Relaxed structures from a DFT study of MeSO3H adsorbed on Ru(0001), with a quarter layer of O in hcp hollows (2×2)

They can include metastable forms and reference structures, such as a clean host or a free molecule. Learned potentials proposed many of the starting structures, and made any amorphous part.

A slab (CH4O7Ru64S), relaxed in r2SCAN+rVV10 with the first 32 atoms held:
77
Lattice="10.788 0 0 -5.394 9.3427 0 0 0 28" pbc="T T F"
Ru 0 1.557 5
Ru 2.697 1.557 5
Ru 5.394 1.557 5
Ru 8.091 1.557 5
Ru -1.349 3.893 5
Ru 1.349 3.893 5
Ru 4.045 3.893 5
Ru 6.743 3.893 5
Ru -2.697 6.229 5
Ru 0 6.229 5
Ru 2.697 6.229 5
Ru 5.394 6.229 5
Ru -4.045 8.564 5
Ru -1.349 8.564 5
Ru 1.349 8.564 5
Ru 4.045 8.564 5
Ru 1.349 0.779 7.126
Ru 4.045 0.779 7.126
Ru 6.743 0.779 7.126
Ru 9.44 0.779 7.126
Ru 0 3.114 7.126
Ru 2.697 3.114 7.126
Ru 5.394 3.114 7.126
Ru 8.091 3.114 7.126
Ru -1.349 5.45 7.126
Ru 1.349 5.45 7.126
Ru 4.045 5.45 7.126
Ru 6.743 5.45 7.126
Ru -2.697 7.786 7.126
Ru 0 7.786 7.126
Ru 2.697 7.786 7.126
Ru 5.394 7.786 7.126
Ru 0.009 1.552 9.216
Ru 5.399 1.553 9.216
Ru -2.691 6.226 9.215
Ru 2.705 6.225 9.211
Ru 2.701 1.527 9.27
Ru 8.095 1.533 9.272
Ru -1.325 3.902 9.271
Ru 1.326 3.909 9.263
Ru 4.073 3.904 9.274
Ru 6.724 3.904 9.274
Ru 0.006 6.2 9.272
Ru 5.398 6.199 9.273
Ru -4.017 8.576 9.27
Ru -1.374 8.579 9.27
Ru 1.376 8.574 9.275
Ru 4.02 8.576 9.264
Ru 9.369 0.721 11.343
Ru 2.691 3.111 11.266
Ru 8.102 3.111 11.308
Ru 0.015 3.204 11.344
Ru -0.002 7.786 11.269
Ru 5.395 7.791 11.266
Ru 1.43 0.732 11.371
Ru 3.963 0.734 11.364
Ru 6.825 0.717 11.357
Ru 5.382 3.204 11.355
Ru -1.256 5.413 11.352
Ru 1.273 5.405 11.36
Ru 4.13 5.401 11.363
Ru 6.661 5.416 11.354
Ru -2.7 7.876 11.365
Ru 2.698 7.873 11.362
O 5.403 1.55 12.473
O -2.687 6.22 12.491
O 2.699 6.225 12.491
O -0.015 1.568 12.553
O 7.958 3.094 13.475
H -0.633 1.806 13.917
H -0.55 4.632 14.189
O -1.109 1.946 14.812
S 8.6 3.055 14.793
H -1.998 5.371 14.932
C -1.284 4.551 14.994
O 7.73 2.857 15.898
H -0.8 4.515 15.968

A slab (CH4O7Ru64S), relaxed in r2SCAN+rVV10 with the first 32 atoms held:
77
Lattice="10.788 0 0 -5.394 9.3427 0 0 0 28" pbc="T T F"
Ru 0 1.557 5
Ru 2.697 1.557 5
Ru 5.394 1.557 5
Ru 8.091 1.557 5
Ru -1.349 3.893 5
Ru 1.349 3.893 5
Ru 4.045 3.893 5
Ru 6.743 3.893 5
Ru -2.697 6.229 5
Ru 0 6.229 5
Ru 2.697 6.229 5
Ru 5.394 6.229 5
Ru -4.045 8.564 5
Ru -1.349 8.564 5
Ru 1.349 8.564 5
Ru 4.045 8.564 5
Ru 1.349 0.779 7.126
Ru 4.045 0.779 7.126
Ru 6.743 0.779 7.126
Ru 9.44 0.779 7.126
Ru 0 3.114 7.126
Ru 2.697 3.114 7.126
Ru 5.394 3.114 7.126
Ru 8.091 3.114 7.126
Ru -1.349 5.45 7.126
Ru 1.349 5.45 7.126
Ru 4.045 5.45 7.126
Ru 6.743 5.45 7.126
Ru -2.697 7.786 7.126
Ru 0 7.786 7.126
Ru 2.697 7.786 7.126
Ru 5.394 7.786 7.126
Ru 0.009 1.553 9.216
Ru 5.399 1.552 9.217
Ru -2.689 6.226 9.215
Ru 2.703 6.225 9.211
Ru 2.703 1.527 9.271
Ru 8.097 1.534 9.272
Ru -1.327 3.9 9.276
Ru 1.323 3.907 9.271
Ru 4.072 3.905 9.267
Ru 6.722 3.905 9.268
Ru 0.004 6.199 9.274
Ru 5.397 6.2 9.271
Ru -4.016 8.575 9.274
Ru -1.374 8.579 9.267
Ru 1.376 8.572 9.268
Ru 4.021 8.578 9.27
Ru 6.823 0.717 11.346
Ru 2.701 3.112 11.266
Ru 8.08 3.11 11.308
Ru 5.381 3.204 11.344
Ru 6.66 5.418 11.35
Ru -0.001 7.791 11.265
Ru 5.395 7.786 11.268
Ru 1.439 0.729 11.365
Ru 3.973 0.736 11.37
Ru 9.366 0.722 11.354
Ru 0.013 3.204 11.355
Ru -1.256 5.411 11.357
Ru 1.274 5.407 11.361
Ru 4.13 5.4 11.361
Ru -2.695 7.875 11.366
Ru 2.695 7.873 11.361
O 0.003 1.551 12.473
O -2.693 6.219 12.491
O 2.708 6.226 12.491
O 5.422 1.567 12.552
O 8.222 3.095 13.476
H 6.03 1.808 13.921
H 5.945 4.639 14.188
O 6.5 1.953 14.818
S 7.581 3.06 14.795
H 7.394 5.377 14.929
C 6.679 4.558 14.992
O 8.451 2.865 15.899
H 6.196 4.525 15.966

A slab (CH4O7Ru64S), relaxed in r2SCAN+rVV10 with the first 32 atoms held:
77
Lattice="10.788 0 0 -5.394 9.3427 0 0 0 28" pbc="T T F"
Ru 0 1.557 5
Ru 2.697 1.557 5
Ru 5.394 1.557 5
Ru 8.091 1.557 5
Ru -1.349 3.893 5
Ru 1.349 3.893 5
Ru 4.045 3.893 5
Ru 6.743 3.893 5
Ru -2.697 6.229 5
Ru 0 6.229 5
Ru 2.697 6.229 5
Ru 5.394 6.229 5
Ru -4.045 8.564 5
Ru -1.349 8.564 5
Ru 1.349 8.564 5
Ru 4.045 8.564 5
Ru 1.349 0.779 7.126
Ru 4.045 0.779 7.126
Ru 6.743 0.779 7.126
Ru 9.44 0.779 7.126
Ru 0 3.114 7.126
Ru 2.697 3.114 7.126
Ru 5.394 3.114 7.126
Ru 8.091 3.114 7.126
Ru -1.349 5.45 7.126
Ru 1.349 5.45 7.126
Ru 4.045 5.45 7.126
Ru 6.743 5.45 7.126
Ru -2.697 7.786 7.126
Ru 0 7.786 7.126
Ru 2.697 7.786 7.126
Ru 5.394 7.786 7.126
Ru 0.009 1.552 9.221
Ru 5.401 1.552 9.22
Ru -2.691 6.226 9.212
Ru 2.704 6.226 9.215
Ru 2.7 1.532 9.272
Ru 8.095 1.527 9.266
Ru -1.323 3.905 9.271
Ru 1.329 3.904 9.271
Ru 4.069 3.902 9.271
Ru 6.719 3.909 9.262
Ru 0.004 6.199 9.271
Ru 5.4 6.2 9.276
Ru -4.019 8.575 9.276
Ru -1.374 8.576 9.257
Ru 1.378 8.575 9.267
Ru 4.021 8.579 9.27
Ru 3.986 0.721 11.336
Ru 2.703 3.111 11.304
Ru 8.084 3.11 11.263
Ru -0.015 3.208 11.35
Ru 5.409 3.204 11.345
Ru 0.001 7.793 11.261
Ru 5.393 7.786 11.27
Ru 1.433 0.717 11.372
Ru 6.828 0.73 11.37
Ru 9.355 0.736 11.361
Ru -1.265 5.403 11.362
Ru 1.266 5.417 11.353
Ru 4.139 5.408 11.358
Ru 6.667 5.405 11.362
Ru -2.692 7.874 11.357
Ru 2.695 7.875 11.363
O -0.005 1.56 12.473
O -2.696 6.229 12.49
O 2.709 6.221 12.483
O 5.395 1.565 12.579
O 2.605 3.233 13.483
H 4.931 1.859 13.836
O 2.334 0.933 14.339
S 2.914 2.231 14.519
O 4.429 2.165 14.74
H 1.292 3.047 15.952
C 2.374 2.952 16.025
H 2.845 3.926 16.132
H 2.651 2.283 16.836

A slab (CH4O7Ru64S), relaxed in r2SCAN+rVV10 with the first 32 atoms held:
77
Lattice="10.788 0 0 -5.394 9.3427 0 0 0 28" pbc="T T F"
Ru 0 1.557 5
Ru 2.697 1.557 5
Ru 5.394 1.557 5
Ru 8.091 1.557 5
Ru -1.349 3.893 5
Ru 1.349 3.893 5
Ru 4.045 3.893 5
Ru 6.743 3.893 5
Ru -2.697 6.229 5
Ru 0 6.229 5
Ru 2.697 6.229 5
Ru 5.394 6.229 5
Ru -4.045 8.564 5
Ru -1.349 8.564 5
Ru 1.349 8.564 5
Ru 4.045 8.564 5
Ru 1.349 0.779 7.126
Ru 4.045 0.779 7.126
Ru 6.743 0.779 7.126
Ru 9.44 0.779 7.126
Ru 0 3.114 7.126
Ru 2.697 3.114 7.126
Ru 5.394 3.114 7.126
Ru 8.091 3.114 7.126
Ru -1.349 5.45 7.126
Ru 1.349 5.45 7.126
Ru 4.045 5.45 7.126
Ru 6.743 5.45 7.126
Ru -2.697 7.786 7.126
Ru 0 7.786 7.126
Ru 2.697 7.786 7.126
Ru 5.394 7.786 7.126
Ru 0.005 1.548 9.242
Ru 2.714 1.532 9.241
Ru 5.4 1.55 9.218
Ru 1.339 3.917 9.237
Ru -2.682 6.233 9.216
Ru 2.703 6.231 9.213
Ru 8.093 1.546 9.264
Ru -1.343 3.906 9.261
Ru 4.067 3.903 9.292
Ru 6.733 3.895 9.284
Ru -0.001 6.198 9.273
Ru 5.395 6.212 9.286
Ru -4.024 8.557 9.261
Ru -1.379 8.576 9.272
Ru 1.376 8.573 9.261
Ru 4.034 8.563 9.259
Ru 6.801 0.717 11.33
Ru 1.388 0.784 11.326
Ru 9.413 0.754 11.319
Ru 0.067 3.144 11.288
Ru 2.652 3.09 11.272
Ru 8.124 3.101 11.305
Ru 1.288 5.451 11.348
Ru -0.005 7.786 11.267
Ru 5.402 7.819 11.276
Ru 2.686 7.859 11.337
Ru 4.003 0.729 11.353
Ru 5.395 3.207 11.37
Ru -1.242 5.408 11.355
Ru 4.134 5.411 11.375
Ru 6.667 5.415 11.361
Ru -2.694 7.891 11.364
O 5.42 1.556 12.498
O -2.679 6.229 12.468
O 2.715 6.243 12.502
O 1.306 2.326 12.831
O 8.156 2.999 13.448
O 9.335 0.842 13.466
H 0.892 2.409 13.715
S 9.024 2.081 14.233
O -0.581 2.709 14.78
H 7.109 1.097 15.14
C 8.003 1.55 15.565
H 8.569 0.832 16.154
H 7.751 2.427 16.157

A slab (CH4O7Ru64S), relaxed in rev-vdW-DF2 with the first 32 atoms held:
77
Lattice="10.8452 0 0 -5.4226 9.3922 0 0 0 28.1484" pbc="T T F"
Ru 0 1.565 5.027
Ru 2.711 1.565 5.027
Ru 5.423 1.565 5.027
Ru 8.134 1.565 5.027
Ru -1.356 3.914 5.027
Ru 1.356 3.914 5.027
Ru 4.066 3.914 5.027
Ru 6.779 3.914 5.027
Ru -2.711 6.262 5.027
Ru 0 6.262 5.027
Ru 2.711 6.262 5.027
Ru 5.423 6.262 5.027
Ru -4.066 8.609 5.027
Ru -1.356 8.609 5.027
Ru 1.356 8.609 5.027
Ru 4.066 8.609 5.027
Ru 1.356 0.783 7.164
Ru 4.066 0.783 7.164
Ru 6.779 0.783 7.164
Ru 9.49 0.783 7.164
Ru 0 3.131 7.164
Ru 2.711 3.131 7.164
Ru 5.423 3.131 7.164
Ru 8.134 3.131 7.164
Ru -1.356 5.479 7.164
Ru 1.356 5.479 7.164
Ru 4.066 5.479 7.164
Ru 6.779 5.479 7.164
Ru -2.711 7.827 7.164
Ru 0 7.827 7.164
Ru 2.711 7.827 7.164
Ru 5.423 7.827 7.164
Ru 2.716 1.538 9.317
Ru 8.139 1.544 9.32
Ru 0.008 1.562 9.267
Ru 5.427 1.56 9.267
Ru -1.337 3.921 9.325
Ru 1.332 3.926 9.317
Ru 4.09 3.926 9.313
Ru 6.76 3.925 9.316
Ru 0.003 6.234 9.32
Ru 5.425 6.235 9.318
Ru -2.704 6.26 9.266
Ru 2.717 6.258 9.262
Ru -4.04 8.62 9.32
Ru -1.379 8.624 9.314
Ru 1.381 8.617 9.315
Ru 4.044 8.623 9.317
Ru 2.716 3.128 11.327
Ru -0.001 7.832 11.327
Ru 5.424 7.827 11.33
Ru 1.445 0.733 11.424
Ru 3.997 0.743 11.429
Ru 6.856 0.721 11.405
Ru 9.418 0.727 11.413
Ru 8.121 3.127 11.374
Ru 0.013 3.219 11.414
Ru 5.408 3.217 11.403
Ru -1.265 5.441 11.416
Ru 1.283 5.437 11.42
Ru 4.149 5.43 11.42
Ru 6.697 5.45 11.408
Ru -2.71 7.915 11.425
Ru 2.709 7.912 11.42
O 0.004 1.559 12.54
O 5.451 1.575 12.618
O -2.707 6.253 12.557
O 2.723 6.259 12.558
O 8.264 3.105 13.552
H 6.049 1.82 14.007
H 5.992 4.685 14.278
O 6.514 1.972 14.917
S 7.622 3.077 14.885
H 7.46 5.413 15.028
C 6.73 4.596 15.09
O 8.502 2.867 15.995
H 6.242 4.564 16.071

A slab (CH4O7Ru64S), relaxed in vdW-DF2 with the first 32 atoms held:
77
Lattice="11.1785 0 0 -5.5893 9.6809 0 0 0 29.0136" pbc="T T F"
Ru 0 1.613 5.181
Ru 2.795 1.613 5.181
Ru 5.589 1.613 5.181
Ru 8.384 1.613 5.181
Ru -1.398 4.034 5.181
Ru 1.398 4.034 5.181
Ru 4.191 4.034 5.181
Ru 6.987 4.034 5.181
Ru -2.795 6.455 5.181
Ru 0 6.455 5.181
Ru 2.795 6.455 5.181
Ru 5.589 6.455 5.181
Ru -4.191 8.874 5.181
Ru -1.398 8.874 5.181
Ru 1.398 8.874 5.181
Ru 4.191 8.874 5.181
Ru 1.398 0.807 7.384
Ru 4.191 0.807 7.384
Ru 6.987 0.807 7.384
Ru 9.782 0.807 7.384
Ru 0 3.227 7.384
Ru 2.795 3.227 7.384
Ru 5.589 3.227 7.384
Ru 8.384 3.227 7.384
Ru -1.398 5.647 7.384
Ru 1.398 5.647 7.384
Ru 4.191 5.647 7.384
Ru 6.987 5.647 7.384
Ru -2.795 8.068 7.384
Ru 0 8.068 7.384
Ru 2.795 8.068 7.384
Ru 5.589 8.068 7.384
Ru 0.007 1.61 9.543
Ru 5.594 1.609 9.544
Ru -2.787 6.452 9.542
Ru 2.798 6.451 9.539
Ru 2.801 1.579 9.608
Ru 8.389 1.588 9.612
Ru -1.375 4.043 9.618
Ru 1.367 4.05 9.606
Ru 4.22 4.049 9.602
Ru 6.964 4.048 9.606
Ru 0.002 6.42 9.611
Ru 5.592 6.422 9.606
Ru -4.159 8.888 9.61
Ru -1.426 8.892 9.604
Ru 1.428 8.885 9.605
Ru 4.163 8.892 9.605
Ru 2.798 3.225 11.667
Ru 8.369 3.223 11.714
Ru -0.003 8.073 11.668
Ru 5.591 8.068 11.669
Ru 1.502 0.749 11.781
Ru 7.08 0.735 11.761
Ru 9.697 0.741 11.768
Ru 4.108 0.759 11.788
Ru 0.013 3.331 11.77
Ru 5.573 3.333 11.755
Ru -1.293 5.602 11.774
Ru 1.311 5.599 11.777
Ru 4.287 5.591 11.775
Ru 6.89 5.611 11.761
Ru -2.792 8.171 11.782
Ru 2.792 8.166 11.776
O 0.005 1.606 12.881
O -2.793 6.444 12.904
O 2.806 6.45 12.903
O 5.623 1.629 12.955
O 8.473 3.161 14.018
H 6.23 1.944 14.494
H 6.274 4.884 14.821
O 6.637 2.113 15.401
S 7.848 3.169 15.364
H 7.796 5.529 15.508
C 7.028 4.762 15.598
O 8.705 2.89 16.491
H 6.581 4.753 16.589

A slab (CH4O7Ru64S), relaxed in rev-vdW-DF2 with the first 32 atoms held:
77
Lattice="10.8452 0 0 -5.4226 9.3922 0 0 0 28.1484" pbc="T T F"
Ru 0 1.565 5.027
Ru 2.711 1.565 5.027
Ru 5.423 1.565 5.027
Ru 8.134 1.565 5.027
Ru -1.356 3.914 5.027
Ru 1.356 3.914 5.027
Ru 4.066 3.914 5.027
Ru 6.779 3.914 5.027
Ru -2.711 6.262 5.027
Ru 0 6.262 5.027
Ru 2.711 6.262 5.027
Ru 5.423 6.262 5.027
Ru -4.066 8.609 5.027
Ru -1.356 8.609 5.027
Ru 1.356 8.609 5.027
Ru 4.066 8.609 5.027
Ru 1.356 0.783 7.164
Ru 4.066 0.783 7.164
Ru 6.779 0.783 7.164
Ru 9.49 0.783 7.164
Ru 0 3.131 7.164
Ru 2.711 3.131 7.164
Ru 5.423 3.131 7.164
Ru 8.134 3.131 7.164
Ru -1.356 5.479 7.164
Ru 1.356 5.479 7.164
Ru 4.066 5.479 7.164
Ru 6.779 5.479 7.164
Ru -2.711 7.827 7.164
Ru 0 7.827 7.164
Ru 2.711 7.827 7.164
Ru 5.423 7.827 7.164
Ru 8.139 1.55 9.28
Ru 0.007 1.558 9.267
Ru 2.71 1.55 9.312
Ru 5.434 1.554 9.315
Ru -1.347 3.928 9.331
Ru 1.34 3.92 9.324
Ru 4.067 3.931 9.307
Ru 6.777 3.934 9.307
Ru 0 6.248 9.333
Ru 5.428 6.234 9.311
Ru -2.712 6.264 9.264
Ru 2.723 6.266 9.262
Ru -4.037 8.62 9.311
Ru -1.369 8.608 9.31
Ru 1.368 8.605 9.298
Ru 4.043 8.617 9.309
Ru 2.71 3.13 11.348
Ru 5.426 7.827 11.324
Ru 0.014 7.873 11.337
Ru 1.428 0.718 11.396
Ru 4.049 0.749 11.388
Ru 9.452 0.72 11.388
Ru 6.85 0.786 11.391
Ru 8.086 3.075 11.358
Ru -0.008 3.226 11.418
Ru 5.409 3.186 11.357
Ru -1.283 5.44 11.432
Ru 1.268 5.449 11.419
Ru 4.142 5.473 11.398
Ru 6.708 5.469 11.406
Ru -2.726 7.899 11.409
Ru 2.717 7.909 11.407
O 0.024 1.569 12.538
O -2.703 6.265 12.572
O 2.704 6.261 12.556
O 7.622 1.901 13.051
O 2.761 3.07 13.542
O 4.051 0.942 13.614
H 6.895 2.304 13.577
O 5.23 3.126 13.625
S 3.992 2.375 14.01
C 3.923 2.402 15.778
H 3.007 1.883 16.079
H 3.905 3.452 16.093
H 4.812 1.887 16.158

A slab (CH4O7Ru64S), relaxed in vdW-DF2 with the first 32 atoms held:
77
Lattice="11.1785 0 0 -5.5893 9.6809 0 0 0 29.0136" pbc="T T F"
Ru 0 1.613 5.181
Ru 2.795 1.613 5.181
Ru 5.589 1.613 5.181
Ru 8.384 1.613 5.181
Ru -1.398 4.034 5.181
Ru 1.398 4.034 5.181
Ru 4.191 4.034 5.181
Ru 6.987 4.034 5.181
Ru -2.795 6.455 5.181
Ru 0 6.455 5.181
Ru 2.795 6.455 5.181
Ru 5.589 6.455 5.181
Ru -4.191 8.874 5.181
Ru -1.398 8.874 5.181
Ru 1.398 8.874 5.181
Ru 4.191 8.874 5.181
Ru 1.398 0.807 7.384
Ru 4.191 0.807 7.384
Ru 6.987 0.807 7.384
Ru 9.782 0.807 7.384
Ru 0 3.227 7.384
Ru 2.795 3.227 7.384
Ru 5.589 3.227 7.384
Ru 8.384 3.227 7.384
Ru -1.398 5.647 7.384
Ru 1.398 5.647 7.384
Ru 4.191 5.647 7.384
Ru 6.987 5.647 7.384
Ru -2.795 8.068 7.384
Ru 0 8.068 7.384
Ru 2.795 8.068 7.384
Ru 5.589 8.068 7.384
Ru 0.007 1.607 9.543
Ru -2.796 6.457 9.539
Ru 2.806 6.459 9.537
Ru 2.793 1.596 9.6
Ru 5.601 1.601 9.605
Ru 8.389 1.596 9.565
Ru 1.377 4.041 9.615
Ru -1.39 4.051 9.627
Ru 4.191 4.054 9.594
Ru 6.983 4.056 9.595
Ru -0.001 6.438 9.624
Ru 5.595 6.421 9.601
Ru -4.157 8.888 9.601
Ru -1.413 8.875 9.598
Ru 1.41 8.872 9.584
Ru 4.161 8.882 9.596
Ru 1.489 0.731 11.75
Ru 9.739 0.731 11.735
Ru 4.17 0.763 11.739
Ru 7.069 0.804 11.747
Ru 2.792 3.226 11.69
Ru 8.328 3.17 11.705
Ru 5.572 3.299 11.699
Ru 4.284 5.633 11.749
Ru 0.015 8.123 11.68
Ru 5.592 8.068 11.663
Ru -0.009 3.339 11.775
Ru -1.311 5.603 11.789
Ru 1.296 5.612 11.773
Ru 6.899 5.628 11.761
Ru -2.808 8.157 11.764
Ru 2.797 8.173 11.762
O 0.028 1.613 12.873
O -2.791 6.458 12.911
O 2.793 6.46 12.889
O 7.839 1.974 13.45
H 7.128 2.361 13.995
O 2.871 3.147 13.971
O 4.17 1.009 14.061
O 5.356 3.206 14.084
S 4.107 2.452 14.467
C 4.012 2.482 16.264
H 3.106 1.953 16.55
H 3.975 3.524 16.572
H 4.898 1.985 16.651
